Relaxed structures: I4/mmm Ba2SnO4(001) on Pm-3m SrZrO3(100)

1 cell of Ba2SnO4(001) on 1 of SrZrO3(100), with [100] along [010]; the film is strained by −0.1% and −0.1% in the plane and +0.3% along its normal. The learned potential PET-MAD placed the film on the substrate, for up to three pairs of terminations. DFT then relaxed up to 6 Å on each side of the interface, with the rest of the substrate held and the rest of the film rigid, and the same atoms of each slab alone.

The interface (6 Ba, 27 O, 3 Sn, 5 Sr and 5 Zr atoms), relaxed in r2SCAN+rVV10:
46
Lattice="4.1398 0 0 0 4.1398 0 0 0 51.2" pbc="T T F"
O 2.052 2.053 6.554
Sr 0.012 0.011 6.865
Zr 2.069 2.069 8.579
O 4.137 2.063 8.636
O 2.067 4.137 8.636
O 2.069 2.069 10.711
Sr 0 4.137 10.771
O 2.07 0 12.767
O 0 2.07 12.767
Zr 2.07 2.07 12.767
Sr 0 0 14.836
O 2.07 2.07 14.836
O 2.07 0 16.906
O 0 2.07 16.906
Zr 2.07 2.07 16.906
Sr 0 0 18.976
O 2.07 2.07 18.976
O 0.004 2.054 21.04
Zr 2.069 2.071 21.042
O 2.086 4.136 21.041
Sr 4.116 0.027 23.109
O 2.084 2.055 23.112
O 0.002 2.062 25.124
O 2.077 4.138 25.125
Zr 2.068 2.073 25.165
Ba 4.139 0.002 27.259
O 2.071 2.069 27.282
O 2.071 0 29.306
O 0 2.07 29.305
Sn 2.07 2.07 29.339
Ba 0 0 31.25
O 2.071 2.07 31.393
O 0.001 0 33.889
Ba 2.071 2.07 34.011
Sn 0.001 0 35.963
O 2.071 0 35.964
O 0.002 2.07 35.963
Ba 2.071 2.07 37.915
O 0.001 0 38.037
O 2.07 2.075 40.536
Ba 4.137 0 40.661
O 2.07 0.002 42.606
Sn 2.069 2.071 42.608
O 4.139 2.07 42.606
Ba 0.001 0 44.552
O 2.067 2.073 44.648

The strained slab of I4/mmm Ba2SnO4(001) alone (6 Ba, 12 O and 3 Sn atoms), relaxed in r2SCAN+rVV10:
21
Lattice="4.1398 0 0 0 4.1398 0 0 0 30.72" pbc="T T F"
O 2.069 2.072 6.669
Ba 4.139 0.002 6.78
O 2.069 0.002 8.714
Sn 2.069 2.072 8.71
O 4.139 2.071 8.714
Ba 4.139 0.002 10.666
O 2.069 2.072 10.781
O 0 0.001 13.287
Ba 2.07 2.071 13.41
Sn 0 0.001 15.362
O 2.07 0.001 15.362
O 0.002 2.071 15.361
Ba 2.07 2.071 17.314
O 0 0.001 17.436
O 2.07 2.076 19.935
Ba 4.136 0.001 20.06
O 2.069 0.003 22.004
Sn 2.068 2.073 22.006
O 4.138 2.072 22.005
Ba 0 0.001 23.951
O 2.066 2.074 24.047

The interface (6 Ba, 27 O, 3 Sn, 5 Sr and 5 Zr atoms), relaxed in r2SCAN+rVV10:
46
Lattice="4.1398 0 0 0 4.1398 0 0 0 51.84" pbc="T T F"
O 0.002 2.064 6.815
Zr 2.068 2.065 6.801
O 2.075 4.136 6.814
Sr 4.132 4.134 8.635
O 2.075 2.068 8.755
O 0.004 2.07 10.841
Zr 2.071 2.069 10.847
O 2.084 4.139 10.844
Sr 0 0 12.893
O 2.07 2.07 12.893
O 2.07 0 14.962
O 0 2.07 14.962
Zr 2.07 2.07 14.962
Sr 0 0 17.032
O 2.07 2.07 17.032
O 2.07 0 19.102
O 0 2.07 19.102
Zr 2.07 2.07 19.102
Sr 4.04 0 21.136
O 2.149 2.069 21.166
O 0.006 2.057 23.221
O 2.091 4.135 23.228
Zr 2.042 2.066 23.256
Sr 4.014 4.139 25.114
O 2.204 2.068 25.312
O 4.084 0 27.62
Ba 2.007 2.069 27.823
O 2.008 0 29.728
Sn 4.078 0 29.708
O 4.071 2.07 29.729
Ba 2.005 2.07 31.666
O 4.079 0 31.778
O 2.007 2.07 34.287
Ba 4.077 4.139 34.409
Sn 2.007 2.069 36.361
O 4.077 2.069 36.362
O 2.009 4.139 36.361
Ba 4.077 4.139 38.313
O 2.007 2.07 38.435
O 4.077 0.004 40.934
Ba 2.003 2.069 41.059
O 2.005 0 43.004
Sn 4.075 0.001 43.006
O 4.076 2.071 43.004
Ba 2.007 2.07 44.95
O 4.073 0.003 45.046
